Relaxed structures from a DFT study of interstitial O at the coherent twin boundary on (111) in Ir (Fm-3m)

They can include metastable forms and reference structures, such as a clean host or a free molecule. Learned potentials proposed many of the starting structures, and made any amorphous part.

A guest at one site (Ir192O), relaxed in r2SCAN:
193
Lattice="8.1569 -4.7094 0 0 9.4187 0 0 0 35.5277" pbc="T T T"
Ir 4.078 -2.354 0
Ir 6.797 -2.354 0
Ir 0 0 0
Ir 2.719 0.001 -0.001
Ir 5.438 0 0
Ir 1.359 2.355 -0.001
Ir 4.078 2.355 -0.001
Ir 6.797 2.356 0
Ir 0 4.71 0
Ir 2.719 4.71 0
Ir 5.438 4.71 0
Ir 1.36 7.064 0
Ir 5.438 -3.139 2.215
Ir 1.359 -0.784 2.215
Ir 4.078 -0.784 2.215
Ir 6.797 -0.784 2.215
Ir 0 1.57 2.215
Ir 2.719 1.57 2.215
Ir 5.438 1.57 2.215
Ir 1.359 3.925 2.215
Ir 4.078 3.925 2.215
Ir 6.797 3.925 2.215
Ir 0 6.28 2.215
Ir 2.719 6.28 2.215
Ir 6.797 -3.924 4.434
Ir 2.719 -1.57 4.434
Ir 5.438 -1.569 4.434
Ir 1.359 0.785 4.434
Ir 4.078 0.785 4.434
Ir 6.797 0.785 4.434
Ir -0.001 3.14 4.434
Ir 2.719 3.14 4.434
Ir 5.438 3.14 4.434
Ir 1.359 5.495 4.434
Ir 4.078 5.495 4.434
Ir 0 7.85 4.434
Ir 4.078 -2.354 6.639
Ir 6.797 -2.354 6.639
Ir 0 0.001 6.638
Ir 2.719 0.001 6.638
Ir 5.438 0.001 6.638
Ir 1.36 2.355 6.638
Ir 4.078 2.355 6.638
Ir 6.797 2.356 6.639
Ir 0 4.71 6.639
Ir 2.719 4.71 6.638
Ir 5.438 4.71 6.639
Ir 1.36 7.064 6.639
Ir 5.438 -3.139 8.862
Ir 1.36 -0.785 8.862
Ir 4.078 -0.785 8.862
Ir 6.797 -0.784 8.863
Ir 0 1.571 8.862
Ir 2.719 1.57 8.863
Ir 5.438 1.571 8.862
Ir 1.359 3.925 8.862
Ir 4.079 3.925 8.862
Ir 6.797 3.925 8.863
Ir 0 6.28 8.862
Ir 2.719 6.28 8.863
Ir 4.079 -2.355 11.088
Ir 6.796 -2.354 11.088
Ir -0.001 0 11.087
Ir 2.719 0.002 11.085
Ir 5.438 0 11.087
Ir 1.361 2.354 11.085
Ir 4.077 2.354 11.085
Ir 6.798 2.355 11.088
Ir -0.001 4.711 11.088
Ir 2.719 4.71 11.087
Ir 5.438 4.711 11.088
Ir 1.359 7.064 11.088
Ir 6.798 -3.924 13.294
Ir 2.719 -1.56 13.287
Ir 5.438 -1.569 13.294
Ir 1.361 0.786 13.292
Ir 4.077 0.786 13.292
Ir 6.797 0.785 13.294
Ir 0.008 3.135 13.287
Ir 2.719 3.138 13.292
Ir 5.43 3.135 13.287
Ir 1.36 5.494 13.294
Ir 4.078 5.494 13.294
Ir 0 7.85 13.294
Ir 5.438 -3.139 15.516
Ir 8.154 -3.141 15.51
Ir 4.082 -0.786 15.51
Ir 6.807 -0.79 15.5
Ir 2.719 1.57 15.524
Ir 5.441 1.568 15.51
Ir 1.36 3.929 15.51
Ir 4.078 3.929 15.51
Ir 6.788 3.919 15.5
Ir 0 6.28 15.516
Ir 2.719 6.291 15.5
Ir 1.356 8.633 15.51
Ir 6.802 -2.355 17.733
Ir 4.077 -2.35 17.733
Ir 2.719 0.001 17.743
Ir 5.466 -0.016 17.692
Ir 1.36 2.355 17.743
Ir 4.078 2.355 17.743
Ir 6.793 2.355 17.733
Ir 0.003 4.706 17.733
Ir 2.719 4.742 17.692
Ir 5.435 4.706 17.733
Ir 8.129 4.694 17.692
Ir 1.361 7.069 17.733
Ir 1.136 0.657 19.88
Ir 4.301 0.657 19.88
Ir 2.719 3.398 19.88
Ir 2.719 -1.559 19.97
Ir 5.464 -1.61 19.97
Ir 6.846 0.783 19.97
Ir 0.009 3.135 19.97
Ir 5.429 3.135 19.97
Ir 8.131 3.099 19.97
Ir 1.337 5.538 19.97
Ir 4.101 5.538 19.97
Ir 6.749 5.493 19.97
O 2.719 1.57 20.546
Ir 5.438 -3.139 22.205
Ir 1.358 -0.778 22.212
Ir 4.08 -0.778 22.212
Ir 6.806 -0.789 22.208
Ir 0.005 1.565 22.212
Ir 5.433 1.565 22.212
Ir 1.366 3.923 22.212
Ir 4.072 3.923 22.212
Ir 6.789 3.92 22.208
Ir 0 6.28 22.205
Ir 2.719 6.29 22.208
Ir 2.719 1.57 22.492
Ir 4.083 -2.356 24.427
Ir 6.794 -2.358 24.427
Ir 5.443 -0.002 24.422
Ir 6.801 2.352 24.427
Ir 0.001 4.715 24.427
Ir 2.719 4.716 24.422
Ir 5.437 4.715 24.427
Ir 8.152 4.707 24.422
Ir 1.354 7.063 24.427
Ir 2.719 -0.038 24.483
Ir 1.326 2.374 24.483
Ir 4.111 2.374 24.483
Ir 6.795 -3.924 26.656
Ir 5.439 -1.571 26.656
Ir 8.142 -1.561 26.675
Ir 1.354 0.783 26.668
Ir 4.083 0.783 26.668
Ir 6.8 0.785 26.656
Ir 2.719 3.146 26.668
Ir 5.452 3.149 26.675
Ir 8.156 3.138 26.656
Ir 1.358 5.497 26.656
Ir 4.079 5.497 26.656
Ir 2.719 7.833 26.675
Ir 4.081 -2.354 28.889
Ir 6.796 -2.356 28.889
Ir -0.001 0 28.886
Ir 2.719 0 28.889
Ir 5.438 0 28.886
Ir 1.359 2.355 28.889
Ir 4.078 2.355 28.889
Ir 6.799 2.353 28.889
Ir 0.001 4.712 28.889
Ir 2.719 4.711 28.886
Ir 5.436 4.712 28.889
Ir 1.357 7.065 28.889
Ir 5.438 -3.139 31.097
Ir 8.156 -3.139 31.093
Ir 1.359 -0.785 31.093
Ir 4.079 -0.785 31.093
Ir 6.797 -0.784 31.094
Ir 2.719 1.57 31.091
Ir 5.439 1.57 31.093
Ir 1.359 3.926 31.093
Ir 4.079 3.926 31.093
Ir 6.797 3.925 31.094
Ir 0 6.28 31.097
Ir 2.719 6.28 31.094
Ir 6.798 -3.924 33.312
Ir 2.719 -1.568 33.311
Ir 5.438 -1.569 33.312
Ir 1.359 0.785 33.311
Ir 4.078 0.785 33.311
Ir 6.797 0.785 33.312
Ir 0.001 3.14 33.311
Ir 2.719 3.14 33.311
Ir 5.437 3.14 33.311
Ir 1.36 5.495 33.312
Ir 4.078 5.495 33.312
Ir 0 7.85 33.312
